Relaxed surfaces of MgBeS2 (I-42d)

Miller indices refer to the conventional cell with roughly a = 5.4 Å, c = 9.9 Å. A slab's termination, or an adsorbate's site, needn't be the most stable one. Unless it was free, the lattice is the bulk crystal's, which may come from another functional.

A (110) slab (6 Be, 6 Mg and 12 S atoms), relaxed in r2SCAN:
24
Lattice="6.3164 0 0 -1.7666 6.0644 0 0 0 24.1652" pbc="T T F"
S -0.841 5.148 7.109
S 3.399 2.462 7.442
Mg 3.008 0.108 7.613
Be 5.241 3.268 7.761
S 0.277 2.376 9.036
Be 2.341 2.993 9.182
Mg -1.745 6.02 9.179
S 2.342 5.108 9.463
S 3.213 2.079 10.939
Mg -0.837 2.977 11.148
Be 1.424 6.017 11.166
S -0.623 5.411 11.287
S 2.535 5.411 12.878
Mg 2.321 2.977 13.017
Be -1.734 6.017 12.999
S 0.055 2.079 13.226
S -0.816 5.108 14.702
Be -0.818 2.993 14.983
Mg 1.413 6.02 14.986
S 3.435 2.376 15.13
Be 2.082 3.268 16.404
Mg 6.166 0.108 16.552
S 0.241 2.462 16.723
S 2.317 5.148 17.056

A (102) slab (12 Be, 12 Mg and 24 S atoms), relaxed in r2SCAN:
48
Lattice="5.3609 0 0 0 14.7332 0 0 0 23.8695" pbc="T T F"
S 4.137 2.079 7.097
S 4.325 5.502 7.248
S 3.758 12.847 7.219
S 3.943 8.89 7.456
Mg 5.138 14.723 7.606
Mg 5.097 10.942 7.654
Be 5.096 3.713 7.774
Be 5.089 7.278 7.839
Mg 2.76 1.771 9.067
Mg 2.721 5.452 9.056
S 1.342 7.442 9.084
Be 2.714 9.091 9.142
S 1.64 10.936 9.149
Be 2.779 12.768 9.072
S 1.162 3.598 9.237
S 1.453 14.446 9.313
S 4.11 12.843 10.787
S 4.339 1.612 10.958
S 3.809 9.004 11.03
Be 0.082 14.506 10.993
Be 0.039 3.47 11.06
S 4.028 5.108 11.145
Mg 0.024 7.133 11.12
Mg 0.1 10.814 11.068
Mg 2.704 1.53 12.749
S 1.347 3.555 12.725
Be 2.719 5.194 12.809
Mg 2.78 12.583 12.802
S 1.128 14.392 12.839
S 1.659 7.052 12.912
Be 2.762 8.89 12.877
S 1.43 10.554 13.083
S 3.842 5.065 14.632
S 4.134 8.951 14.557
S 4.32 12.46 14.72
Be 0.034 14.306 14.727
S 4.023 1.221 14.785
Mg 0.041 3.212 14.814
Mg 0.08 6.893 14.802
Be 0.099 10.629 14.797
Be 2.409 1.385 16.031
Be 2.415 4.95 16.096
Mg 2.416 12.455 16.215
Mg 2.458 8.674 16.264
S 1.262 14.507 16.413
S 1.644 3.161 16.622
S 1.078 10.549 16.65
S 1.456 6.584 16.772

A (103) slab (16 Be, 16 Mg and 32 S atoms), relaxed in r2SCAN with the first 22 atoms held:
64
Lattice="9.8679 0 0 2.9124 10.3186 0 0 0 25.7283" pbc="T T F"
S 3.446 3.205 10.943
S 4.902 8.364 10.943
Be 4.609 1.484 11.438
Be 6.065 6.644 11.438
S 6.641 2.033 11.795
S 8.097 7.192 11.795
Be 8.086 0.503 12.151
Be 9.542 5.662 12.151
S 9.977 1.362 12.646
S 11.433 6.521 12.646
Mg 3.152 4.681 12.864
Mg 4.609 9.84 12.864
S 3.87 0.571 13.221
S 5.326 5.73 13.221
Mg 6.63 3.699 13.577
Mg 8.086 8.858 13.577
S 8.945 4.438 13.795
S 10.402 9.597 13.795
Be 10.108 2.717 14.29
Be 11.564 7.877 14.29
S 2.272 3.266 14.647
S 3.728 8.425 14.647
Mg 2.71 1.056 7.386
S 3.996 3.064 7.384
S 5.667 8.921 7.362
S 9.167 7.099 8.043
S 7.901 2.022 8.094
Mg 6.775 6.927 8.078
Mg 5.61 1.612 8.29
S 2.516 5.942 8.762
Be 10.395 5.767 8.932
Be 8.907 0.605 9.05
S 1.052 0.834 9.076
Be 3.822 4.34 9.143
Be 5.405 9.547 9.314
S 5.838 5.31 9.662
S 4.462 0.13 9.824
Mg 8.965 8.571 9.944
Mg 7.511 3.547 9.979
S 9.684 4.505 10.401
S 11.138 9.584 10.409
Mg 2.631 7.505 10.599
Mg 1.155 2.53 10.788
Be 5.058 6.84 14.906
Be 3.634 1.71 15.028
S 5.546 2.643 15.53
S 7.07 7.749 15.514
Mg 7.15 0.782 15.761
Mg 8.713 5.954 15.788
S 9.264 1.868 15.997
S 10.918 6.962 16.14
S 3.108 0.375 16.723
Be 5.942 4.304 16.698
Mg 2.274 4.793 16.651
S 4.555 5.815 16.696
Be 7.544 9.343 16.733
Mg 4.52 8.493 16.925
Be 9.218 3.389 17.374
Be 11.008 8.614 17.428
S 7.698 4.675 17.579
S 9.301 9.729 17.595
Mg 0.983 1.158 17.74
S 2.814 9.298 18.35
S 1.074 3.528 18.37

A (101) slab (12 Be, 12 Mg and 24 S atoms), relaxed in r2SCAN:
48
Lattice="5.3609 0 0 0 11.439 0 0 0 28.5271" pbc="T T F"
S 3.519 9.783 7.015
Mg 4.712 8.034 8.072
Mg 3.981 0.39 8.247
S 3.833 5.863 8.445
Be 2.071 9.935 8.4
S 1.293 0.366 8.532
Be 5.063 4.51 9.294
S 1.396 8.274 9.393
S 4.385 2.592 9.456
Be 2.613 6.569 9.993
Be 0.237 0.947 10.286
S 1.296 4.985 10.482
S 4.162 10.838 10.586
Mg 2.741 3.114 11.183
Mg 0.054 8.938 11.345
S 3.742 7.185 11.79
S 1.207 1.472 12.027
Mg 5.343 5.451 12.498
Mg 2.785 11.151 12.527
S 4.04 3.542 13.243
S 1.402 9.302 13.338
Be 2.726 7.661 13.624
Be 0.041 1.975 13.734
S 1.656 5.918 14.197
S 4.337 0.215 14.33
Be 2.722 4.158 14.793
Be 0.046 9.912 14.904
S 4.082 8.271 15.189
S 1.36 2.592 15.284
Mg 2.663 0.682 16.029
Mg 0.104 6.422 16
S 3.887 4.661 16.5
S 1.061 10.387 16.737
Mg 2.735 8.635 17.182
Mg 0.06 3.02 17.344
S 1.482 6.735 17.941
S 3.977 1.149 18.045
Be 2.918 5.187 18.241
Be 5.294 11.004 18.534
S 1.704 3.542 19.071
S 4.077 9.298 19.135
Be 2.382 1.623 19.233
S 3.973 5.768 19.995
S 1.152 0.271 20.082
Be 4.752 7.638 20.127
Mg 1.3 5.743 20.28
Mg 2.031 9.539 20.455
S 0.838 7.789 21.512
